Relaxed structures: Cmc21 Si2N2O(110) on Fm-3m BaS(100)

4 cells of Si2N2O(110) on 5 of BaS(100), with [1-10] along [01-3]; the film is strained by +4.2% and −3.2% in the plane and +0.5% along its normal. The learned potential PET-MAD placed the film on the substrate, for up to three pairs of terminations. DFT then relaxed up to 6 Å on each side of the interface, with the rest of the substrate held and the rest of the film rigid, and the same atoms of each slab alone.

The interface (30 Ba, 64 N, 32 O, 30 S and 64 Si atoms), relaxed in r2SCAN+rVV10:
220
Lattice="4.517 9.034 0 -9.034 4.517 0 0 0 50.4" pbc="T T F"
Ba -2.255 2.259 7.459
S -9.032 4.519 7.465
S -4.515 4.519 7.465
S 0.002 4.519 7.465
Ba -6.772 6.776 7.459
Ba -2.255 6.776 7.459
Ba 2.262 6.776 7.459
S -4.515 9.036 7.465
S 0.002 9.036 7.465
Ba -2.255 11.293 7.459
S -2.257 2.264 10.591
Ba -9.03 4.521 10.599
Ba -4.513 4.521 10.599
Ba 0.004 4.521 10.599
S -6.774 6.781 10.591
S -2.257 6.781 10.591
S 2.26 6.781 10.591
Ba -4.513 9.038 10.599
Ba 0.004 9.038 10.599
S -2.257 11.298 10.591
S 0 0 13.808
Ba -2.259 2.259 13.808
S -4.517 4.517 13.808
S 0 4.517 13.808
Ba -6.775 6.776 13.808
Ba -2.259 6.776 13.808
Ba 2.259 6.776 13.808
S -4.517 9.034 13.808
S 0 9.034 13.808
Ba -2.258 11.293 13.808
Ba 0 0 17.002
S -2.259 2.259 17.002
Ba -4.517 4.517 17.002
Ba 0 4.517 17.002
S -6.775 6.776 17.002
S -2.259 6.776 17.002
S 2.259 6.776 17.002
Ba -4.517 9.034 17.002
Ba 0 9.034 17.002
S -2.258 11.293 17.002
Ba -6.916 6.893 19.994
Ba -2.305 11.069 20.043
S -4.507 4.61 20.077
S -4.605 8.915 20.128
S 0.177 8.973 20.141
S -8.912 4.466 20.225
Ba -2.272 2.28 20.256
S -0.072 4.56 20.286
Ba 2.313 6.742 20.31
Ba -2.23 6.867 20.353
Ba -5.967 4.652 22.67
S -1.676 10.894 22.899
S 2.624 5.836 23.726
S 0.483 1.581 23.757
S -1.981 7.661 23.764
S -3.485 3.799 23.916
Ba 0.652 9.607 24.273
Ba -0.654 4.887 24.442
Ba -3.796 11.815 24.605
Ba -5.35 7.562 24.703
N -5.848 4.841 25.725
Si -0.087 1.589 25.805
Si -4.485 3.839 25.799
Si 2.164 6.084 25.802
N 0.811 7.036 25.844
Si -2.334 8.237 25.777
N -1.429 2.541 25.919
N -3.692 9.241 25.875
O 1.852 4.522 26.311
O 4.116 9.059 26.309
O -0.401 11.328 26.258
O -2.662 6.758 26.424
N -1.015 8.876 26.747
N -7.792 6.587 26.847
N -5.542 11.11 26.83
N -3.334 4.296 27.008
Si -6.4 5.565 27.153
Si 0.349 7.854 27.217
Si -1.908 3.322 27.296
Si -4.161 10.064 27.258
Si -1.16 10.459 27.443
Si 1.086 3.652 27.516
Si 3.343 8.201 27.494
Si -3.435 5.901 27.57
N -2.789 11.051 27.736
N -0.516 4.313 27.778
N -5.058 6.558 27.753
N 1.731 8.813 27.759
O -6.739 4.567 28.398
O -0.032 6.932 28.507
O -4.537 9.144 28.538
O -2.22 2.358 28.578
Si -0.809 5.578 28.94
Si -5.346 7.795 28.942
Si 1.447 10.065 28.935
N -0.274 10.458 28.942
Si -3.065 12.318 28.906
N -2.516 5.96 29.017
N -7.045 8.21 28.981
N -4.776 12.728 28.965
N -0.151 5.03 30.443
N -4.686 7.265 30.448
N 2.086 9.516 30.448
N -2.415 11.801 30.427
Si 1.206 3.935 30.508
Si -3.309 6.191 30.521
Si 3.467 8.447 30.5
Si -1.047 10.705 30.487
O 0.743 2.49 31.061
O -3.774 4.748 31.061
O 3.001 7.007 31.061
O -1.516 9.265 31.061
N -4.361 2.239 31.603
N -8.878 4.497 31.603
N -2.103 6.756 31.603
N -6.62 9.014 31.603
Si -0.678 5.797 31.904
Si -5.195 8.055 31.904
Si 1.581 10.314 31.904
Si -2.937 12.572 31.904
Si 0.046 1.589 32.212
Si -4.471 3.848 32.212
Si 2.304 6.106 32.212
Si -2.213 8.365 32.212
N -1.579 2.153 32.512
N -6.096 4.411 32.512
N 0.68 6.67 32.512
N -3.837 8.928 32.512
O -0.979 4.702 33.059
O -5.496 6.96 33.059
O 1.279 9.219 33.059
O -3.237 11.477 33.059
Si -1.846 3.457 33.613
Si -6.363 5.715 33.613
Si 0.413 7.974 33.613
Si -4.104 10.232 33.613
N -3.538 3.897 33.675
N -8.055 6.155 33.675
N -1.28 8.414 33.675
N -5.797 10.672 33.675
N -1.169 2.998 35.137
N -5.686 5.256 35.137
N 1.09 7.515 35.137
N -3.427 9.774 35.137
Si 0.203 1.913 35.196
Si -4.314 4.172 35.196
Si 2.461 6.43 35.196
Si -2.056 8.689 35.196
O -0.266 0.473 35.755
O -4.783 2.731 35.755
O 1.993 4.99 35.755
O -2.524 7.248 35.755
N -3.111 4.739 36.296
N -7.628 6.997 36.296
N -0.853 9.256 36.296
N -5.37 11.514 36.296
Si -1.686 3.78 36.598
Si -6.203 6.038 36.598
Si 0.572 8.297 36.598
Si -3.945 10.555 36.598
Si 1.296 4.089 36.906
Si -3.221 6.348 36.906
Si 3.554 8.606 36.906
Si -0.963 10.865 36.906
N -0.329 4.653 37.205
N -4.846 6.911 37.205
N 1.93 9.17 37.205
N -2.587 11.428 37.205
O -1.987 2.685 37.752
O -6.504 4.944 37.752
O 0.271 7.202 37.752
O -4.246 9.46 37.752
Si -2.858 1.441 38.304
Si -7.375 3.699 38.304
Si -0.6 5.958 38.304
Si -5.117 8.216 38.304
N -2.287 6.403 38.361
N -6.804 8.661 38.361
N -0.028 10.92 38.361
N -4.545 13.178 38.361
N 0.065 5.475 39.832
N -4.452 7.734 39.832
N 2.324 9.992 39.832
N -2.193 12.251 39.832
Si 1.423 4.358 39.879
Si -3.094 6.617 39.879
Si 3.681 8.875 39.879
Si -0.836 11.134 39.879
O 0.875 2.905 40.324
O -3.642 5.163 40.324
O 3.134 7.422 40.324
O -1.383 9.68 40.324
N -4.157 2.647 41.008
N -8.674 4.906 41.008
N -1.899 7.164 41.008
N -6.416 9.423 41.008
Si -2.697 1.743 41.287
Si -7.214 4.001 41.287
Si -0.438 6.26 41.287
Si -4.955 8.518 41.287
Si 0.3 2.043 41.604
Si -4.217 4.301 41.604
Si 2.558 6.56 41.604
Si -1.959 8.818 41.604
N -1.333 2.631 41.862
N -5.85 4.889 41.862
N 0.925 7.148 41.862
N -3.592 9.406 41.862
O -0.58 5.139 42.491
O -5.097 7.397 42.491
O 1.678 9.656 42.491
O -2.839 11.915 42.491
Si -1.761 4.075 42.58
Si -6.278 6.334 42.58
Si 0.497 8.592 42.58
Si -4.02 10.851 42.58
N -3.269 4.451 42.962
N -7.786 6.709 42.962
N -1.011 8.968 42.962
N -5.528 11.226 42.962

The strained slab of Cmc21 Si2N2O(110) alone (64 N, 32 O and 64 Si atoms), relaxed in r2SCAN+rVV10:
160
Lattice="4.517 9.034 0 -9.034 4.517 0 0 0 30.24" pbc="T T F"
N -1.448 2.45 6.559
N -5.965 4.708 6.559
N 0.81 6.967 6.559
N -3.707 9.225 6.559
Si -0.237 1.475 6.935
Si -4.754 3.734 6.935
Si 2.021 5.992 6.935
Si -2.496 8.251 6.935
O 1.883 4.411 7.034
O -2.634 6.669 7.034
O 4.141 8.928 7.034
O -0.376 11.186 7.034
N -3.339 4.266 7.645
N -7.856 6.524 7.645
N -1.08 8.782 7.645
N -5.597 11.041 7.645
Si -1.891 3.306 7.911
Si -6.408 5.565 7.911
Si 0.368 7.823 7.911
Si -4.149 10.082 7.911
Si 1.065 3.625 8.233
Si -3.452 5.884 8.233
Si 3.323 8.142 8.233
Si -1.194 10.401 8.233
N -0.532 4.255 8.505
N -5.049 6.513 8.505
N 1.727 8.772 8.506
N -2.79 11.03 8.506
O -2.243 2.339 9.196
O -6.76 4.598 9.196
O 0.015 6.856 9.196
O -4.501 9.115 9.196
Si -0.812 5.539 9.64
Si -5.329 7.797 9.64
Si 1.446 10.056 9.64
Si -3.071 12.314 9.64
N -2.525 5.948 9.688
N -7.041 8.207 9.688
N -0.267 10.465 9.688
N -4.784 12.724 9.688
Si 1.209 3.936 11.219
N -0.158 5.021 11.16
Si -3.308 6.194 11.219
N -4.675 7.28 11.16
Si 3.467 8.453 11.219
N 2.1 9.538 11.159
Si -1.05 10.711 11.219
N -2.417 11.797 11.159
O 0.744 2.493 11.776
O -3.773 4.752 11.776
O 3.003 7.01 11.776
O -1.514 9.269 11.776
N -4.36 2.243 12.317
N -8.877 4.501 12.317
N -2.101 6.76 12.317
N -6.618 9.018 12.317
Si -0.677 5.8 12.619
Si -5.193 8.059 12.619
Si 1.582 10.317 12.619
Si -2.935 12.576 12.619
Si 0.047 1.593 12.927
Si -4.47 3.851 12.927
Si 2.306 6.11 12.927
Si -2.211 8.368 12.927
N -1.577 2.157 13.226
N -6.094 4.415 13.226
N 0.682 6.674 13.226
N -3.835 8.932 13.226
O -0.978 4.706 13.773
O -5.495 6.964 13.773
O 1.281 9.223 13.773
O -3.236 11.481 13.773
Si -1.844 3.461 14.327
Si -6.361 5.719 14.327
Si 0.414 7.978 14.327
Si -4.103 10.236 14.327
N -3.537 3.901 14.389
N -8.054 6.159 14.389
N -1.278 8.418 14.389
N -5.795 10.676 14.389
Si 0.204 1.917 15.91
N -1.167 3.002 15.852
Si -4.313 4.176 15.91
N -5.684 5.26 15.852
Si 2.462 6.434 15.91
N 1.091 7.519 15.852
Si -2.054 8.692 15.91
N -3.426 9.777 15.852
O -0.264 0.476 16.469
O -4.781 2.735 16.469
O 1.994 4.993 16.469
O -2.523 7.252 16.469
N -3.11 4.742 17.011
N -7.627 7.001 17.011
N -0.851 9.259 17.011
N -5.368 11.518 17.011
Si -1.685 3.783 17.312
Si -6.202 6.042 17.312
Si 0.573 8.3 17.312
Si -3.943 10.559 17.312
Si 1.297 4.093 17.62
Si -3.22 6.352 17.62
Si 3.556 8.61 17.62
Si -0.961 10.869 17.62
N -0.327 4.657 17.92
N -4.844 6.915 17.92
N 1.931 9.174 17.92
N -2.585 11.432 17.92
O -1.986 2.689 18.467
O -6.503 4.947 18.467
O 0.273 7.206 18.467
O -4.244 9.464 18.467
Si -2.857 1.445 19.018
Si -7.374 3.703 19.018
Si -0.598 5.962 19.018
Si -5.115 8.22 19.018
N -2.285 6.407 19.076
N -6.802 8.665 19.076
N -0.027 10.924 19.076
N -4.544 13.182 19.076
N 0.067 5.479 20.546
N -4.45 7.737 20.546
N 2.325 9.996 20.546
N -2.192 12.254 20.546
Si 1.424 4.362 20.593
Si -3.093 6.62 20.593
Si 3.683 8.879 20.593
Si -0.834 11.137 20.593
O 0.877 2.909 21.039
O -3.64 5.167 21.039
O 3.135 7.426 21.039
O -1.382 9.684 21.039
N -4.156 2.651 21.723
N -8.673 4.91 21.723
N -1.897 7.168 21.723
N -6.414 9.427 21.723
Si -2.695 1.747 22.002
Si -7.212 4.005 22.002
Si -0.437 6.264 22.002
Si -4.954 8.522 22.002
Si 0.301 2.046 22.319
Si -4.216 4.305 22.319
Si 2.56 6.564 22.319
Si -1.957 8.822 22.319
N -1.332 2.635 22.576
N -5.849 4.893 22.576
N 0.927 7.152 22.576
N -3.59 9.41 22.576
O -0.579 5.143 23.205
O -5.096 7.401 23.205
O 1.68 9.66 23.205
O -2.837 11.918 23.205
Si -1.76 4.079 23.294
Si -6.277 6.338 23.294
Si 0.499 8.596 23.294
Si -4.018 10.855 23.294
N -3.268 4.455 23.676
N -7.785 6.713 23.676
N -1.009 8.972 23.676
N -5.526 11.23 23.676
